Relaxed structures from a DFT study of Cu on Ga's site at the As core of the 30° Shockley partial in GaAs (F-43m)

They can include metastable forms and reference structures, such as a clean host or a free molecule. Learned potentials proposed many of the starting structures, and made any amorphous part.

The defect in the dipole's cell (As288CuGa287), relaxed in r2SCAN:
576
Lattice="21.4436 -19.6645 0.9696 20.3312 19.6645 -0.8532 0 0 16.0337" pbc="T T T"
As 12.495 9.407 -0.358
Ga 28.722 10.229 -0.292
As 17.196 6.133 -0.183
As 24.152 6.122 -0.153
Ga 19.515 6.939 -0.152
Ga 26.457 6.937 -0.207
As 19.486 9.391 -0.164
As 26.426 9.389 -0.213
Ga 14.829 10.215 -0.231
Ga 21.801 10.201 -0.16
As 14.854 12.676 -0.204
Ga 24.106 13.465 -0.155
As 21.913 2.85 -0.072
Ga 17.26 3.682 -0.118
Ga 24.218 3.669 -0.098
As 21.799 12.653 -0.123
Ga 17.186 13.487 -0.131
As 24.124 15.912 -0.076
Ga 15.202 0.419 0.048
Ga 22.023 0.397 0.044
As 17.25 15.943 -0.044
Ga 19.581 16.775 -0.018
As 12.954 -0.447 0.125
Ga 26.861 -2.86 0.238
Ga 12.976 -2.904 0.274
As 29.295 -6.94 0.405
As 31.643 -3.585 0.396
Ga 10.719 -6.279 0.466
Ga 31.624 -6.068 0.498
As 10.741 -3.866 0.469
As 8.388 -7.001 0.586
Ga 6.083 -2.924 0.671
Ga 34 -2.807 0.863
As 6.219 -0.502 0.918
Ga 3.976 0.407 1.024
As 41.224 -0.427 1.109
Ga 38.934 0.414 1.166
As 4.253 2.856 1.231
As 34.164 -0.364 1.282
Ga 6.635 3.597 1.354
As 6.66 6.089 1.409
Ga 34.49 3.75 1.507
As 34.527 6.193 1.535
Ga 8.989 6.921 1.571
Ga 11.33 10.253 1.621
As 9.485 -0.52 1.662
As 11.428 2.826 1.7
As 32.191 2.997 1.675
As 13.692 6.137 1.724
Ga 29.908 7 1.67
As 29.89 9.441 1.689
Ga 13.739 3.68 1.799
Ga 27.679 3.679 1.849
As 27.622 6.136 1.788
Ga 16.018 6.948 1.806
As 16.002 9.404 1.786
As 22.961 9.388 1.841
Ga 18.325 10.212 1.838
Ga 25.27 10.202 1.8
As 25.263 12.654 1.831
As 18.432 2.858 1.91
As 25.382 2.855 1.91
Ga 20.745 3.67 1.92
As 20.68 6.123 1.862
Ga 22.992 6.935 1.852
As 18.337 12.668 1.875
Ga 20.656 13.484 1.892
As 23.218 -0.422 2.047
As 30.043 -0.408 1.954
Ga 11.705 0.398 2.041
Ga 25.519 0.401 2.009
As 20.705 15.94 1.978
Ga 23.018 16.772 1.959
As 16.27 -0.412 2.106
Ga 18.569 0.409 2.066
As 18.735 -16.788 2.213
Ga 21.051 -15.963 2.185
As 21.041 -3.687 2.189
Ga 16.401 -2.864 2.21
Ga 23.355 -2.874 2.192
As 21.112 -13.506 2.258
Ga 16.5 -12.667 2.314
Ga 23.436 -12.694 2.275
As 16.502 -10.217 2.333
As 23.454 -10.235 2.297
Ga 18.812 -9.405 2.292
Ga 25.78 -9.425 2.342
As 18.788 -6.952 2.272
As 25.77 -6.964 2.311
Ga 14.151 -6.148 2.344
Ga 21.101 -6.14 2.258
As 14.107 -3.695 2.294
As 28.052 -3.681 2.286
Ga 30.373 -2.822 2.322
Ga 28.095 -6.138 2.382
Ga 9.515 -2.911 2.37
Ga 32.17 0.656 2.377
As 30.452 -10.263 2.49
Ga 11.874 -9.431 2.461
As 11.856 -6.987 2.485
As 32.793 -6.934 2.538
Ga 7.23 -6.186 2.603
As 7.237 -3.741 2.65
Cu 7.51 0.405 2.722
Ga 35.135 -6.149 2.759
As 35.19 -3.691 2.845
Ga 37.546 -2.889 2.939
As 2.83 -0.43 2.998
Ga 0.548 0.419 3.044
As 37.79 -0.436 3.152
Ga 35.508 0.368 3.248
As 7.855 2.702 3.358
As 35.618 2.858 3.461
Ga 10.149 3.598 3.626
As 10.178 6.084 3.604
Ga 33.379 6.995 3.559
Ga 31.085 3.849 3.69
As 31.05 6.265 3.677
Ga 12.499 6.94 3.704
As 12.499 9.413 3.653
Ga 28.734 10.232 3.712
As 14.925 2.86 3.845
As 28.842 2.862 3.841
As 17.191 6.127 3.827
Ga 26.465 6.949 3.798
As 19.49 9.394 3.844
As 26.432 9.402 3.794
Ga 14.829 10.225 3.779
Ga 21.807 10.21 3.848
As 14.847 12.686 3.808
Ga 24.128 13.491 3.848
As 21.918 2.853 3.934
Ga 17.25 3.672 3.895
Ga 24.22 3.67 3.908
As 24.16 6.125 3.853
Ga 19.512 6.938 3.858
As 21.816 12.668 3.883
Ga 17.178 13.49 3.883
As 24.184 15.952 3.928
Ga 22.058 0.401 4.041
Ga 28.914 0.38 3.979
As 17.232 15.945 3.977
Ga 19.559 16.776 3.996
As 19.763 -0.418 4.06
As 26.627 -0.423 4.057
Ga 15.035 0.415 4.073
As 22.193 -16.786 4.184
Ga 17.581 -15.963 4.235
Ga 24.532 -15.972 4.202
As 17.573 -3.688 4.211
As 24.531 -3.695 4.22
Ga 19.875 -2.869 4.182
As 12.705 -0.425 4.165
As 17.642 -13.504 4.301
As 24.595 -13.511 4.281
Ga 19.954 -12.686 4.269
Ga 26.93 -12.702 4.348
As 19.967 -10.228 4.294
Ga 15.349 -9.407 4.348
Ga 22.285 -9.415 4.295
As 15.324 -6.959 4.332
As 22.267 -6.959 4.273
Ga 24.588 -6.151 4.298
Ga 17.629 -6.139 4.276
Ga 12.921 -2.87 4.282
Ga 26.849 -2.868 4.254
As 13.048 -10.234 4.432
As 26.957 -10.235 4.36
As 29.299 -6.935 4.412
As 31.66 -3.583 4.401
Ga 29.289 -9.411 4.466
Ga 10.66 -6.113 4.467
Ga 31.63 -6.067 4.503
As 10.61 -3.629 4.457
As 8.379 -6.981 4.591
Ga 6.152 -2.83 4.68
As 6.407 -0.356 4.72
Ga 34.04 -2.844 4.856
Ga 32.256 0.651 4.861
Ga 4.093 0.405 4.976
As 41.151 -0.425 5.137
Ga 38.865 0.416 5.209
As 4.267 2.871 5.224
As 34.379 -0.43 5.278
Ga 6.637 3.667 5.263
As 6.657 6.134 5.386
Ga 34.512 3.755 5.485
As 34.536 6.196 5.542
As 32.229 2.977 5.638
Ga 8.994 6.932 5.565
Ga 11.331 10.259 5.629
As 11.391 2.799 5.717
As 13.682 6.119 5.738
Ga 29.903 7.009 5.707
As 29.888 9.448 5.706
Ga 13.723 3.655 5.819
Ga 27.671 3.683 5.828
As 27.618 6.14 5.797
Ga 16.011 6.938 5.816
As 15.999 9.397 5.792
As 22.96 9.389 5.848
Ga 18.325 10.208 5.846
Ga 25.269 10.202 5.809
As 25.255 12.655 5.842
As 30.243 -0.351 5.948
As 18.438 2.858 5.915
As 25.376 2.855 5.919
Ga 20.749 3.67 5.927
As 20.683 6.123 5.868
Ga 22.994 6.935 5.857
As 18.342 12.665 5.879
Ga 20.661 13.486 5.895
Ga 23.028 16.782 5.947
As 16.291 -0.417 6.047
Ga 18.585 0.408 6.035
Ga 25.482 0.4 6.047
As 20.714 15.942 5.975
As 23.192 -0.425 6.074
As 18.718 -16.786 6.226
Ga 21.036 -15.957 6.195
As 21.038 -3.689 6.203
Ga 16.402 -2.869 6.2
Ga 23.35 -2.876 6.204
Ga 11.613 0.394 6.248
As 21.106 -13.501 6.267
Ga 16.506 -12.664 6.319
Ga 23.43 -12.684 6.279
As 16.504 -10.215 6.345
As 23.454 -10.226 6.303
Ga 18.813 -9.405 6.303
As 18.787 -6.952 6.285
As 25.778 -6.953 6.318
Ga 14.155 -6.154 6.335
Ga 21.099 -6.142 6.27
As 14.108 -3.703 6.266
As 28.076 -3.66 6.29
Ga 30.402 -2.784 6.321
Ga 11.874 -9.432 6.432
Ga 25.782 -9.415 6.351
As 11.856 -6.988 6.417
Ga 28.106 -6.123 6.388
As 30.454 -10.255 6.497
As 32.791 -6.93 6.549
Ga 7.218 -6.183 6.609
Ga 9.519 -2.986 6.594
As 7.213 -3.732 6.678
Ga 35.13 -6.146 6.779
As 35.175 -3.687 6.881
As 2.853 -0.418 6.938
Ga 7.311 0.442 6.894
Ga 37.525 -2.876 6.961
Ga 0.573 0.423 7.006
As 9.496 -0.596 7.223
As 37.704 -0.417 7.208
Ga 35.41 0.447 7.339
As 7.76 2.849 7.319
As 35.601 2.905 7.483
Ga 10.148 3.601 7.638
As 10.158 6.083 7.613
Ga 33.373 6.999 7.564
Ga 31.087 3.73 7.675
As 31.07 6.183 7.674
Ga 12.489 6.935 7.712
As 12.496 9.409 7.66
Ga 28.718 10.236 7.717
As 28.815 2.885 7.839
As 17.198 6.134 7.835
Ga 26.457 6.938 7.809
As 26.425 9.391 7.802
Ga 14.83 10.216 7.785
As 14.855 12.677 7.813
Ga 29 0.439 7.913
As 21.913 2.85 7.945
As 14.95 2.856 7.853
Ga 17.262 3.682 7.9
Ga 24.218 3.669 7.918
As 24.151 6.122 7.863
Ga 19.517 6.941 7.866
As 19.489 9.395 7.853
Ga 21.805 10.207 7.858
As 21.805 12.662 7.893
Ga 17.186 13.488 7.886
Ga 24.113 13.481 7.862
As 24.136 15.934 7.937
As 26.7 -0.411 8.033
As 17.25 15.944 7.973
Ga 19.579 16.778 7.998
As 12.96 -0.452 8.136
As 19.72 -0.417 8.076
Ga 15.207 0.416 8.06
Ga 22.023 0.396 8.06
As 22.196 -16.782 8.181
Ga 24.53 -15.957 8.189
As 17.556 -3.684 8.219
As 24.541 -3.688 8.227
Ga 19.862 -2.869 8.191
Ga 17.581 -15.957 8.25
As 17.64 -13.499 8.312
As 24.593 -13.501 8.282
Ga 19.953 -12.683 8.28
Ga 26.93 -12.701 8.35
As 19.971 -10.226 8.304
Ga 22.288 -9.413 8.305
As 15.309 -6.956 8.342
As 22.273 -6.957 8.281
Ga 17.617 -6.138 8.286
Ga 24.594 -6.145 8.306
Ga 12.981 -2.911 8.287
Ga 26.861 -2.86 8.255
As 13.027 -10.215 8.437
As 26.956 -10.234 8.367
Ga 15.337 -9.408 8.356
As 29.296 -6.935 8.423
As 31.644 -3.583 8.414
Ga 29.288 -9.41 8.474
Ga 10.725 -6.294 8.469
Ga 31.625 -6.066 8.515
As 10.748 -3.885 8.466
As 8.384 -6.99 8.59
Ga 6.096 -2.888 8.715
Ga 34.001 -2.805 8.881
As 6.137 -0.417 8.861
Ga 3.9 0.442 8.999
As 41.216 -0.423 9.128
Ga 38.931 0.414 9.186
As 4.221 2.885 9.236
As 34.169 -0.364 9.303
Ga 6.586 3.683 9.306
As 6.641 6.142 9.405
Ga 34.491 3.752 9.525
As 34.526 6.195 9.553
Ga 8.986 6.929 9.581
Ga 11.33 10.255 9.638
As 11.429 2.814 9.703
As 32.191 2.997 9.693
As 13.691 6.133 9.741
Ga 29.907 7 9.682
As 29.889 9.44 9.698
As 9.574 -0.611 9.756
Ga 13.745 3.676 9.816
As 27.622 6.135 9.804
Ga 16.018 6.946 9.824
As 16.001 9.403 9.803
Ga 25.27 10.202 9.817
As 25.262 12.653 9.845
As 18.434 2.857 9.927
As 25.382 2.854 9.926
Ga 20.746 3.669 9.937
Ga 27.679 3.678 9.865
As 20.681 6.122 9.879
Ga 22.992 6.935 9.869
As 22.961 9.388 9.858
Ga 18.326 10.213 9.855
As 18.339 12.669 9.892
Ga 20.658 13.486 9.909
As 30.045 -0.407 9.971
Ga 25.518 0.4 10.025
As 20.709 15.942 9.993
Ga 23.024 16.773 9.972
As 16.276 -0.415 10.119
As 23.217 -0.424 10.063
Ga 11.761 0.398 10.072
Ga 18.573 0.407 10.081
As 18.732 -16.787 10.23
Ga 21.045 -15.958 10.199
As 21.041 -3.688 10.205
Ga 16.405 -2.867 10.224
Ga 23.354 -2.876 10.21
As 21.11 -13.503 10.276
Ga 16.5 -12.667 10.331
Ga 23.431 -12.687 10.29
As 23.453 -10.23 10.314
Ga 18.812 -9.406 10.31
As 18.788 -6.953 10.289
As 25.77 -6.961 10.329
Ga 21.101 -6.142 10.276
As 14.112 -3.702 10.307
As 28.052 -3.679 10.303
Ga 30.373 -2.82 10.34
As 16.502 -10.217 10.35
Ga 25.779 -9.42 10.36
Ga 14.154 -6.155 10.358
Ga 28.095 -6.136 10.399
Ga 9.552 -3 10.399
Ga 32.173 0.656 10.396
As 30.452 -10.258 10.507
Ga 11.875 -9.437 10.473
As 11.859 -6.996 10.494
As 32.794 -6.932 10.555
Ga 7.232 -6.195 10.617
As 7.247 -3.751 10.664
Ga 35.136 -6.148 10.776
Ga 7.491 0.417 10.755
As 35.191 -3.69 10.863
Ga 37.547 -2.888 10.957
As 2.828 -0.428 11.007
Ga 0.548 0.42 11.063
As 37.797 -0.436 11.176
Ga 35.512 0.37 11.272
As 7.8 2.823 11.299
As 35.619 2.86 11.48
Ga 10.175 3.586 11.634
As 10.166 6.072 11.618
Ga 33.378 6.997 11.577
Ga 31.084 3.851 11.706
As 31.049 6.267 11.693
Ga 12.494 6.932 11.72
As 12.495 9.407 11.669
Ga 28.736 10.223 11.724
As 17.191 6.126 11.844
Ga 26.464 6.947 11.814
As 26.431 9.397 11.81
Ga 14.827 10.221 11.795
As 14.847 12.684 11.825
As 14.928 2.856 11.863
As 28.841 2.863 11.858
Ga 17.253 3.672 11.911
Ga 24.219 3.669 11.925
As 24.159 6.122 11.87
Ga 19.512 6.937 11.875
As 19.489 9.392 11.861
Ga 21.806 10.208 11.866
As 21.815 12.664 11.9
Ga 17.179 13.489 11.899
Ga 24.129 13.482 11.869
As 24.18 15.94 11.941
Ga 28.913 0.381 11.996
As 21.918 2.851 11.95
As 17.235 15.945 11.994
Ga 19.564 16.775 12.012
As 19.763 -0.419 12.078
As 26.627 -0.423 12.074
Ga 15.058 0.411 12.092
Ga 22.058 0.4 12.058
As 22.188 -16.783 12.199
Ga 24.519 -15.957 12.216
As 17.573 -3.689 12.228
As 24.531 -3.697 12.239
Ga 19.876 -2.871 12.2
As 12.738 -0.435 12.188
Ga 17.582 -15.963 12.253
As 17.642 -13.504 12.32
As 24.589 -13.502 12.299
Ga 19.955 -12.686 12.289
As 19.967 -10.229 12.313
Ga 22.286 -9.416 12.316
As 22.267 -6.96 12.292
Ga 24.589 -6.153 12.319
Ga 17.628 -6.141 12.294
Ga 12.938 -2.884 12.3
Ga 26.848 -2.868 12.272
Ga 26.923 -12.693 12.369
As 26.955 -10.23 12.38
Ga 15.348 -9.408 12.365
As 15.323 -6.96 12.351
As 29.3 -6.935 12.43
As 31.66 -3.583 12.418
As 13.045 -10.231 12.451
Ga 29.288 -9.409 12.485
Ga 10.671 -6.143 12.486
Ga 31.63 -6.066 12.521
As 10.637 -3.669 12.485
As 8.384 -6.997 12.602
Ga 6.166 -2.903 12.718
As 6.407 -0.443 12.825
Ga 34.04 -2.844 12.873
Ga 32.255 0.653 12.879
Ga 4.094 0.41 12.966
As 41.173 -0.427 13.166
Ga 38.878 0.415 13.236
As 4.257 2.866 13.235
As 34.378 -0.43 13.297
Ga 6.61 3.659 13.313
As 6.655 6.124 13.402
Ga 34.512 3.756 13.503
As 34.534 6.197 13.561
Ga 8.993 6.925 13.587
Ga 11.329 10.256 13.646
As 11.39 2.793 13.735
As 32.228 2.979 13.656
Ga 29.903 7.009 13.724
As 29.888 9.447 13.725
Ga 13.724 3.654 13.833
Ga 27.67 3.683 13.845
As 13.679 6.117 13.754
As 27.617 6.14 13.814
Ga 16.01 6.937 13.832
As 15.998 9.396 13.809
Ga 25.267 10.195 13.826
As 18.438 2.857 13.933
As 25.375 2.854 13.936
Ga 20.749 3.669 13.943
As 20.682 6.121 13.885
Ga 22.993 6.932 13.873
As 22.959 9.383 13.865
Ga 18.324 10.207 13.862
As 25.255 12.642 13.861
As 18.342 12.664 13.896
Ga 20.662 13.484 13.912
As 30.242 -0.35 13.966
As 20.718 15.941 13.992
Ga 23.037 16.774 13.964
As 16.296 -0.418 14.072
As 23.191 -0.425 14.091
Ga 18.589 0.408 14.055
Ga 25.481 0.4 14.064
As 18.722 -16.787 14.245
Ga 21.041 -15.961 14.216
As 21.037 -3.689 14.221
Ga 16.405 -2.87 14.221
Ga 23.35 -2.876 14.222
As 21.109 -13.505 14.289
Ga 16.505 -12.664 14.338
Ga 23.432 -12.688 14.306
As 23.456 -10.23 14.326
Ga 18.812 -9.405 14.322
As 18.786 -6.952 14.303
As 25.779 -6.959 14.34
Ga 21.099 -6.142 14.288
As 14.113 -3.704 14.291
As 28.075 -3.661 14.308
Ga 30.401 -2.784 14.338
Ga 11.633 0.386 14.251
As 16.503 -10.214 14.363
Ga 25.785 -9.423 14.377
As 11.857 -6.988 14.449
Ga 14.156 -6.155 14.356
Ga 28.106 -6.124 14.406
As 30.453 -10.262 14.513
Ga 11.873 -9.432 14.456
As 32.79 -6.932 14.565
Ga 7.228 -6.222 14.631
Ga 9.527 -3.015 14.604
As 7.229 -3.791 14.7
Ga 35.13 -6.147 14.795
As 35.175 -3.688 14.898
Ga 37.526 -2.878 14.977
As 2.916 -0.43 14.965
Ga 0.61 0.414 15.039
Ga 7.346 0.4 14.977
As 9.53 -0.622 15.182
As 37.706 -0.418 15.225
As 7.765 2.822 15.339
Ga 35.41 0.447 15.355
As 35.602 2.905 15.5
As 10.157 6.076 15.631
Ga 33.371 6.999 15.583
Ga 10.153 3.591 15.666
Ga 31.086 3.731 15.693
As 31.069 6.185 15.693
Ga 12.487 6.933 15.729
Ga 28.999 0.44 15.93
As 14.947 2.858 15.87
As 28.814 2.886 15.856
As 19.721 -0.416 16.096
As 26.698 -0.411 16.05
As 22.208 -16.79 16.202
Ga 24.545 -15.976 16.225
As 17.556 -3.683 16.24
As 24.541 -3.688 16.244
Ga 19.862 -2.867 16.21
Ga 17.583 -15.958 16.269
As 17.641 -13.5 16.33
As 24.601 -13.517 16.306
Ga 19.954 -12.684 16.299
As 19.971 -10.227 16.321
Ga 22.288 -9.414 16.324
As 22.273 -6.957 16.299
Ga 17.616 -6.137 16.304
Ga 24.594 -6.145 16.324
Ga 26.942 -12.731 16.385
As 26.961 -10.255 16.393
Ga 15.336 -9.407 16.375
As 15.309 -6.955 16.363
As 13.026 -10.214 16.459
Ga 29.288 -9.417 16.492
